Relaxed structures: amorphous Ge28Te62Se10

A learned potential made each cell by melting and quenching, and DFT then relaxed it at 0 K.

A cell of the glass, with its volume free (28 Ge, 10 Se and 62 Te atoms), relaxed in r2SCAN+rVV10:
100
Lattice="15.0082 0 0 0 15.0082 0 0 0 15.0082" pbc="T T T"
Te 9.48 1.665 0.399
Ge 7.264 7.341 0.365
Te 7.303 10.111 0.393
Te 4.287 13.347 0.427
Te 6.861 14.58 0.639
Te 10.904 11.05 0.863
Ge 2.844 7.286 1.113
Te 3.227 10.069 1.249
Ge 13.34 11.755 1.407
Te 5.537 3.263 1.594
Te 13.923 6.111 1.871
Te 1.432 2.099 2.248
Te 9.351 6.334 2.195
Ge 5.603 10.177 2.367
Te 14.508 9.665 2.452
Te 10.561 14.236 2.548
Te 13.315 14.045 2.641
Te 6.018 0.867 2.98
Ge 3.505 3.372 3.175
Se 5.887 8.082 3.448
Te 12.561 2.506 3.646
Te 2.896 6.001 3.591
Se 1.79 12.942 3.627
Ge 8.297 8.038 3.855
Se 5.758 12.016 3.908
Ge 0.331 5.458 3.99
Te 11.555 6.666 3.998
Te 9.447 10.36 4.136
Ge 0.001 2.985 4.213
Te 9.14 3.348 4.374
Ge 0.53 11.035 4.418
Ge 3.566 11.944 4.891
Te 9.393 13.943 5.103
Te 2.511 9.602 5.348
Te 4.426 2.361 5.389
Ge 11.476 4.287 5.442
Te 5.987 5.196 5.494
Te 13.176 11.147 5.621
Te 14.604 7.232 5.771
Ge 9.257 1.436 6.122
Ge 7.807 7.1 6.094
Te 14.342 14.677 6.211
Te 0.426 2.207 6.673
Te 10.33 9.798 6.689
Te 3.81 13.517 7.031
Te 2.522 4.47 7.227
Ge 4.187 6.608 7.205
Te 6.285 9.034 7.25
Te 7.294 13.062 7.309
Te 11.426 1.909 7.589
Ge 7.104 4.324 7.739
Ge 1.251 13.725 7.707
Te 7.188 1.683 7.759
Te 9.298 5.812 7.841
Ge 8.222 10.732 7.871
Ge 0.692 6.162 7.953
Ge 13.446 11.537 8.189
Se 0.799 11.494 8.394
Te 1.849 8.232 9.003
Te 13.59 5.319 9.23
Te 12.216 13.632 9.183
Se 12.568 9.615 9.284
Te 4.372 11.106 9.308
Te 5.448 5.588 9.485
Te 4.037 1.025 9.751
Te 10.315 3.059 9.795
Ge 7.092 7.843 9.755
Ge 1.689 14.958 9.836
Te 14.739 1.597 10.237
Se 8.566 10.766 10.231
Te 8.268 13.396 10.205
Se 5.163 9.058 10.928
Ge 3.167 7.458 11.231
Ge 2.981 11.727 11.482
Se 2.3 4.421 11.57
Te 14.372 6.621 11.559
Ge 12.064 12.719 11.633
Se 1.302 13.361 11.589
Te 13.276 10.344 11.674
Te 11.414 1.491 11.798
Te 7.029 0.754 11.902
Ge 3.877 2.59 11.962
Ge 0.808 2.72 12.322
Te 10.538 8.687 12.46
Te 2.013 9.534 12.663
Te 6.393 3.362 12.756
Te 8.23 6.995 12.824
Te 9.582 12.862 12.807
Te 12.364 5.287 12.981
Te 5.091 12.316 12.982
Ge 9.37 0.531 13.066
Te 13.289 14.24 13.387
Se 2.396 1.405 13.493
Ge 4.663 9.567 13.859
Te 9.123 4.156 14.077
Te 14.064 3.408 14.184
Te 14.799 12.113 14.302
Te 4.782 6.516 14.511
Te 11.723 8.542 14.933
Te 1.001 5.809 14.961

A cell of the glass, with its volume free (28 Ge, 10 Se and 62 Te atoms), relaxed in r2SCAN+rVV10:
100
Lattice="14.9783 0 0 0 14.9783 0 0 0 14.9783" pbc="T T T"
Ge 7.545 4.016 0.027
Te 10.581 10.057 0.193
Ge 12.37 13.75 0.343
Ge 0.739 11.057 0.678
Te 13.45 1.408 0.946
Se 10.012 14.419 0.885
Se 10.474 5.699 1.249
Ge 5.744 6.75 1.323
Te 1.45 7.274 1.669
Se 5.911 4.489 1.891
Ge 12.76 5.877 2.049
Ge 3.61 13.048 2.017
Te 1.621 4.135 2.143
Ge 6.688 10.149 2.127
Se 2.639 10.412 2.075
Te 13.16 8.415 2.411
Ge 9.166 10.09 2.401
Te 4.366 0.932 2.526
Te 14.029 11.803 2.576
Te 9.252 3.053 2.739
Te 1.693 1.312 2.795
Ge 11.831 2.487 2.844
Ge 9.904 14.196 3.207
Se 5.893 8.201 3.256
Te 5.98 12.289 3.408
Te 9.294 7.968 3.935
Ge 1.157 11.011 3.928
Te 10.244 11.791 4.108
Te 8.191 0.909 4.21
Te 12.993 4.384 4.229
Te 12.199 0.358 4.358
Te 3.035 4.819 4.39
Te 11.866 8.415 4.862
Te 2.238 13.086 4.99
Te 0.751 8.862 5.379
Ge 4.373 11.57 5.671
Te 6.625 4.018 5.782
Te 4.013 0.834 6.128
Te 0.178 2.192 6.267
Ge 1.359 4.556 6.356
Te 13.142 12.301 6.585
Ge 11.208 1.232 6.741
Te 5.521 13.675 6.945
Te 10.42 3.711 6.957
Te 14.386 6.203 7.087
Te 6.568 6.509 7.084
Se 9.665 14.431 7.154
Ge 14.491 10.174 7.308
Te 8.832 10.942 7.342
Te 1.801 0.741 7.925
Te 6.485 2.317 7.956
Te 9.175 6.756 8.094
Ge 11.321 11.213 8.153
Te 3.095 4.495 8.284
Ge 2.432 7.195 8.592
Te 12.558 8.916 8.57
Te 5.578 9.463 8.557
Te 12.888 0.845 8.691
Te 1.586 10.514 8.814
Ge 8.78 3.01 8.999
Ge 10.714 14.519 9.314
Ge 14.499 4.697 9.365
Ge 5.701 5.189 9.587
Ge 7.672 10.56 9.682
Te 11.899 5.129 10.139
Se 11.124 12.358 10.246
Te 8.33 5.332 10.461
Te 4.522 7.558 10.498
Te 0.666 6.801 10.709
Te 9.15 1.071 10.754
Te 6.514 12.541 10.963
Te 3.215 14.227 10.985
Ge 2.354 2.929 11.117
Ge 0.69 11.33 11.123
Te 0.506 13.952 11.107
Te 8.981 9.118 11.42
Te 4.913 2.099 11.673
Te 14.127 2.932 12.088
Te 2.66 5.472 12.18
Te 11.704 6.871 12.28
Te 2.848 10.46 12.324
Te 13.546 10.596 12.431
Te 6.043 4.493 12.626
Te 8.445 13.194 12.783
Se 12.038 14.464 12.937
Ge 3.241 12.831 13.29
Ge 12.325 1.727 13.53
Se 10.371 3.081 13.494
Ge 8.622 10.706 13.518
Te 1.281 2 13.633
Ge 11.532 5.051 14.171
Te 14.866 8.93 14.317
Te 7.539 7.302 14.516
Te 6.156 9.921 14.465
Te 4.458 1.298 14.617
Se 5.066 12.715 14.785
Te 1.156 13.486 14.758
Te 7.165 1.367 14.898
Te 14.024 4.94 14.928
Te 3.626 7.475 14.975

A cell of the glass, with its volume free (28 Ge, 10 Se and 62 Te atoms), relaxed in r2SCAN+rVV10:
100
Lattice="15.0585 0 0 0 15.0585 0 0 0 15.0585" pbc="T T T"
Te 12.354 10.164 0.418
Ge 14.964 10.118 0.603
Se 0.299 12.471 0.695
Te 5.936 2.255 0.776
Ge 6.384 13.109 0.949
Te 8.781 2.559 1.228
Te 3.075 5.586 1.297
Te 8.176 11.248 1.425
Te 3.029 1.369 1.499
Te 4.113 11.883 1.464
Te 14.826 3.202 1.637
Ge 5.09 4.265 2.297
Te 5.935 8.007 2.286
Te 10.456 6.558 2.414
Te 11.332 13.71 2.468
Te 13.498 7.126 2.658
Te 7.179 14.799 2.835
Se 6.948 5.748 2.859
Te 0.688 9.097 2.908
Ge 12.331 9.44 2.981
Ge 8.979 12.923 3.25
Se 11.297 3.207 3.602
Te 9.934 8.93 3.889
Ge 13.763 3.346 4.034
Te 3.804 7.455 4.157
Te 13.981 10.812 4.501
Te 4.214 3.222 4.572
Te 1.394 3.892 4.821
Ge 11.003 5.498 4.847
Te 14.215 0.609 4.877
Te 2.717 14.329 4.914
Ge 11.894 14.353 4.907
Te 5.984 11.758 4.99
Ge 5.366 5.861 5.709
Te 8.953 11.876 5.71
Se 9.958 0.317 5.861
Ge 10.613 2.597 5.875
Te 8.668 4.301 5.973
Ge 5.019 13.957 6.08
Te 6.648 0.914 6.171
Te 11.907 12.109 6.249
Te 14.395 7.371 6.301
Te 2.664 9.465 6.459
Te 6.839 8.118 6.666
Ge 5.184 10.065 6.944
Ge 0.961 5.427 6.981
Ge 14.118 1.502 7.41
Te 1.636 13.578 7.431
Te 12.451 3.536 7.475
Te 3.45 5.872 7.787
Te 11.008 6.716 8.348
Ge 4.158 13.439 8.302
Te 3.578 3.07 8.545
Te 13.295 8.387 8.612
Ge 6.779 1.344 8.734
Te 1.362 10.607 8.687
Ge 1.011 2.449 8.77
Te 12.96 14.682 8.764
Te 8.652 9.698 9.019
Se 0.03 4.633 9.05
Te 5.368 11.364 9.208
Te 6.68 3.903 9.325
Te 9.205 0.964 9.623
Te 4.756 0.24 10.044
Se 5.916 7.076 10.094
Te 2.053 8.265 10.217
Se 10.695 12.84 10.175
Te 9.933 6.097 10.83
Ge 7.993 7.965 10.788
Ge 8.455 13.678 10.855
Ge 13.397 0.834 11.045
Ge 10.015 10.762 10.96
Te 0.89 1.332 11.134
Se 12.199 2.917 11.398
Se 11.976 9.51 11.381
Te 6.221 2.974 11.938
Te 13.731 6.518 11.858
Te 14.602 11.172 12.029
Ge 8.974 2.276 12.096
Te 2.859 5.715 12.143
Ge 0.337 8.649 12.09
Te 2.192 11.965 12.172
Ge 5.168 6.884 12.395
Ge 11.413 7.577 12.857
Ge 7.553 9.191 12.931
Te 12.467 14.33 12.874
Se 8.808 11.2 12.981
Te 4.991 9.389 13.135
Te 9.012 14.785 13.366
Te 7.171 5.564 13.591
Te 6.229 14.332 13.711
Ge 12.551 3.14 13.785
Te 2.66 0.12 14.129
Te 2.895 3.812 14.247
Te 14.159 5.13 14.429
Te 1.445 8.396 14.417
Ge 2.41 12.689 14.708
Te 13.566 1.017 14.904
Te 10.418 4.31 14.861
Te 8.263 7.81 14.997

A cell of the glass, with its volume free (28 Ge, 10 Se and 62 Te atoms), relaxed in r2SCAN+rVV10:
100
Lattice="15.0319 0 0 0 15.0319 0 0 0 15.0319" pbc="T T T"
Te 0.416 13.518 0.226
Te 11.046 14.979 0.234
Ge 10.515 2.47 0.343
Te 5.205 7.096 0.43
Te 9.374 9.175 0.805
Se 4.722 3.516 0.893
Te 3.58 10.845 1.011
Te 6.975 10.537 1.246
Te 3.365 0.052 1.445
Ge 2.409 2.773 1.358
Te 13.138 11.205 1.545
Te 7.63 0.124 1.828
Te 13.128 6.138 1.938
Ge 5.431 1.585 2.073
Te 7.977 5.185 2.121
Ge 9.74 3.307 2.594
Se 13.843 2.09 2.656
Te 2.76 5.684 2.801
Ge 0.301 10.023 2.992
Te 3.467 9.254 3.358
Se 1.165 12.344 3.41
Ge 11.783 9.83 3.508
Ge 13.234 4.184 3.629
Te 11.249 7.246 3.743
Te 9.518 11.274 3.669
Te 5.313 12.995 3.696
Te 8.919 1.244 3.981
Te 2.652 3.065 4.202
Se 12.884 13.823 4.224
Se 11.008 4.049 4.494
Ge 3.205 11.634 4.467
Te 5.292 2.382 4.591
Te 0.961 6.862 4.56
Ge 13.975 0.827 4.718
Te 6.334 6.604 4.656
Te 13.701 10.162 5.316
Te 1.444 0.279 5.374
Te 14.727 4.642 5.742
Ge 14.581 12.728 5.685
Te 9.276 12.995 5.867
Te 8.714 6.628 6.071
Te 5.367 14.164 6.201
Te 6.182 9.766 6.306
Te 4.572 6.058 6.695
Te 12.999 1.912 6.848
Ge 6.964 12.253 6.995
Te 2.971 11.996 7.071
Te 1.85 9.468 7.198
Te 8.359 3.028 7.619
Ge 4.222 8.469 7.71
Ge 0.654 1.328 7.866
Te 9.839 9.98 7.935
Te 12.784 13.018 7.962
Te 12.335 5.212 8.058
Ge 7.753 8.189 8.068
Te 13.205 7.9 8.165
Te 9.283 0.618 8.642
Te 1.564 5.954 8.733
Te 0.099 14.109 9.244
Te 3.154 14.994 9.322
Te 4.747 3.894 9.533
Te 6.59 12.399 9.608
Te 8.063 4.632 9.833
Ge 6.963 0.156 9.947
Ge 11.226 8.774 9.984
Ge 14.966 7.445 10.128
Ge 8.939 11.262 10.147
Te 12.788 11.147 10.164
Te 4.892 8.219 10.28
Te 10.739 5.379 10.364
Ge 3.498 6.014 10.464
Ge 3.363 2.047 10.774
Te 0.78 2.67 10.866
Se 1.002 9.288 11.117
Te 10.565 13.08 11.126
Te 11.74 2.526 11.624
Se 13.776 6.185 11.76
Te 8.533 9.39 11.891
Te 8.441 14.798 12.189
Ge 0.438 4.688 12.511
Se 4.625 1.905 12.8
Te 12.658 0.192 12.993
Te 2.743 5.88 13.031
Te 12.144 9.341 12.955
Te 4.415 12.76 13.128
Te 0.559 11.665 13.179
Te 0.836 0.452 13.317
Te 6.557 6.137 13.251
Ge 2.2 8.742 13.299
Ge 3.406 0.108 13.793
Ge 9.969 10.838 13.756
Ge 11.979 3.817 13.895
Te 10.755 6.141 13.959
Te 7.069 12.929 13.998
Se 8.51 2.752 14.083
Ge 5.329 9.553 14.387
Ge 14.131 9.914 14.487
Ge 8.475 5.047 14.605
Te 14.434 3.878 14.783
Se 0.47 8.067 14.992

A cell of the glass, with its volume free (28 Ge, 10 Se and 62 Te atoms), relaxed in r2SCAN+rVV10:
100
Lattice="15.0502 0 0 0 15.0502 0 0 0 15.0502" pbc="T T T"
Te 2.802 4.485 0.272
Te 13.606 9.235 0.366
Te 13.913 14.598 0.399
Ge 5.223 11.999 0.737
Ge 15.002 1.897 0.992
Te 10.944 12.016 1.102
Ge 1.299 13.819 1.113
Te 5.258 4.934 1.444
Te 2.955 8.482 1.404
Te 2.41 1.154 1.479
Te 6.947 1.29 1.526
Te 12.239 7.373 1.818
Te 8.399 8.43 2.021
Ge 3.548 10.898 2.274
Te 7.265 12.03 2.456
Te 1.144 11.846 2.843
Te 13.515 2.553 3.035
Te 4.89 7.237 2.963
Te 8.695 2.738 3.126
Te 10.825 13.987 3.087
Ge 6.419 14.401 3.233
Te 14.591 6.565 3.275
Se 4.086 14.055 3.488
Te 10.615 9.37 3.594
Te 13.366 13.5 4.004
Te 5.339 10.581 4.225
Te 2.069 4.947 4.323
Ge 0.37 2.931 4.734
Te 10.765 5.356 4.672
Te 4.687 2.808 4.778
Te 13.136 10.819 4.819
Te 7.691 7.06 5.092
Ge 7.215 2.36 5.215
Ge 3.75 0.451 5.392
Te 1.13 0.522 5.452
Ge 13.187 6.1 5.46
Te 9.092 10.842 5.637
Te 7.471 14.771 5.649
Te 3.467 8.951 5.862
Te 11.423 1.445 6.168
Ge 5.71 7.71 6.623
Ge 10.34 3.73 6.71
Ge 11.324 12.086 6.717
Te 14.163 4.033 6.794
Ge 9.246 8.416 6.921
Se 7.969 3.557 7.082
Te 1.874 5.376 7.12
Te 0.128 10.095 7.143
Te 12.939 8.064 7.152
Ge 5.179 14.352 7.168
Te 4.769 5.425 7.476
Te 1.898 12.488 7.486
Ge 3.746 10.773 7.812
Te 6.099 11.852 7.855
Te 13.774 14.052 8.128
Te 9.387 13.933 8.346
Te 6.969 8.872 8.588
Ge 11.462 0.636 8.83
Se 11.567 10.635 8.759
Se 5.716 0.929 8.876
Se 2.15 1.14 8.885
Te 10.94 4.872 8.907
Ge 0.859 9.349 9.57
Ge 0.07 0.554 9.925
Te 0.096 6.787 9.949
Ge 12.917 12.205 9.896
Ge 4.772 6.522 10.006
Te 3.435 9.442 10.057
Te 13.647 2.746 10.176
Te 9.277 2.507 10.329
Ge 3.892 0.453 10.361
Te 2.412 5.289 10.819
Te 5.593 3.947 10.859
Ge 9.246 13.483 10.886
Se 3.834 13.248 11.112
Te 8.687 6.668 11.206
Te 8.087 11.173 11.199
Te 14.925 11.171 11.217
Te 11.683 13.507 11.808
Te 7.944 0.428 11.951
Te 10.978 5.852 12.51
Te 15.03 14.73 12.453
Te 3.882 1.737 12.646
Ge 6.845 5.394 12.6
Ge 13.692 1.945 12.651
Ge 10.019 3.413 12.677
Te 14.204 7.693 13.161
Te 1.758 8.562 13.238
Ge 3.071 6.25 13.278
Se 5.313 7.118 13.324
Ge 3.621 14.223 13.283
Ge 8.066 11.118 13.778
Te 11.448 1.692 14.026
Te 14.826 3.765 14.189
Se 5.816 10.348 14.245
Se 2.177 12.583 14.318
Te 8.02 3.891 14.359
Te 9.459 9.068 14.59
Te 9.15 13.42 14.554
Se 5.561 14.102 14.709

A cell of the glass, with its volume free (28 Ge, 10 Se and 62 Te atoms), relaxed in r2SCAN+rVV10:
100
Lattice="14.9761 0 0 0 14.9761 0 0 0 14.9761" pbc="T T T"
Te 4.937 2.703 0.202
Ge 3.187 7.369 0.204
Ge 10.929 8.641 0.282
Ge 3.795 9.806 0.261
Te 0.624 7.117 0.417
Se 8.972 9.978 0.587
Te 9.6 13.928 0.555
Te 3.68 14.327 0.587
Ge 13.178 11.599 0.729
Te 6.519 13.889 0.786
Ge 13.7 2.552 1.239
Te 1.085 1.494 1.333
Ge 0.488 11.056 1.515
Se 11.937 1.097 1.748
Te 9.64 4.113 1.961
Ge 9.685 11.849 2.025
Ge 6.435 5.994 2.209
Te 3.848 6.023 2.34
Se 11.82 7.82 2.305
Te 5.001 10.564 2.443
Te 13.488 4.73 2.678
Te 0.633 8.724 2.658
Te 12.049 11.586 3.072
Ge 10.093 6.484 3.178
Se 8.891 0.993 3.401
Te 7.259 3.773 3.356
Te 7.844 7.888 3.428
Te 1.147 12.758 3.377
Ge 11.059 2.339 3.718
Ge 0.957 1.766 3.912
Te 8.001 12.005 4.083
Ge 3.303 11.547 4.191
Se 3.272 1.533 4.496
Te 0.387 4.218 4.662
Ge 8.76 14.339 5.075
Te 14.171 0.261 5.174
Te 10.968 5.956 5.54
Te 10.222 9.976 5.519
Se 4.692 13.002 5.466
Te 2.478 9.541 5.794
Te 5.055 6.518 6.015
Ge 8.089 6.467 5.982
Ge 2.749 14.498 6.033
Te 12.564 8.486 6.119
Te 10.958 13.944 6.417
Te 6.887 0.294 6.599
Ge 5.21 9.175 6.609
Te 3.163 3.322 6.791
Te 13.604 11.191 6.885
Se 10.15 3.132 7.133
Te 13.642 2.199 7.153
Te 0.462 7.008 7.285
Te 8.65 8.76 7.51
Te 1.205 11.129 7.765
Te 7.864 4.112 7.986
Ge 10.394 0.929 8.076
Te 3.982 1.008 8.122
Ge 8.595 12.527 8.386
Ge 5.537 6.073 8.638
Ge 11.46 6.23 8.732
Te 14.07 5.249 9.013
Ge 2.24 7.105 9.198
Te 4.443 8.587 9.207
Te 4.501 12.398 9.332
Te 1.655 14.715 9.345
Te 8.202 0.186 9.358
Te 12.622 0.855 9.415
Te 3.305 4.665 9.468
Te 10.803 12.029 9.925
Te 12.234 8.487 10.109
Ge 8.481 4.999 10.412
Te 6.971 11.369 10.363
Te 0.735 1.98 10.536
Te 7.853 7.512 10.677
Te 10.957 4.475 10.893
Te 0.228 12.277 10.964
Te 1.105 8.055 11.314
Te 6.522 3.695 11.508
Ge 13.829 6.59 11.451
Te 3.016 11.59 11.628
Ge 10.138 8.37 11.669
Te 9.914 14.738 11.783
Te 5.592 14.791 11.985
Te 9.749 10.932 12.278
Te 2.411 2.306 12.81
Te 3.793 6.229 12.914
Te 14.908 14.183 12.955
Ge 3.04 14.347 12.963
Te 0.479 4.446 13.068
Ge 7.049 12.595 13.111
Te 5.478 10.237 13.283
Te 9.108 1.781 13.599
Te 10.728 6.669 13.571
Te 13.161 3.045 13.716
Ge 5.791 4.792 13.804
Ge 6.641 0.979 14.123
Te 12.444 13.563 14.13
Se 12.861 9.656 14.34
Se 1.827 10.978 14.534
Se 7.245 6.322 14.96
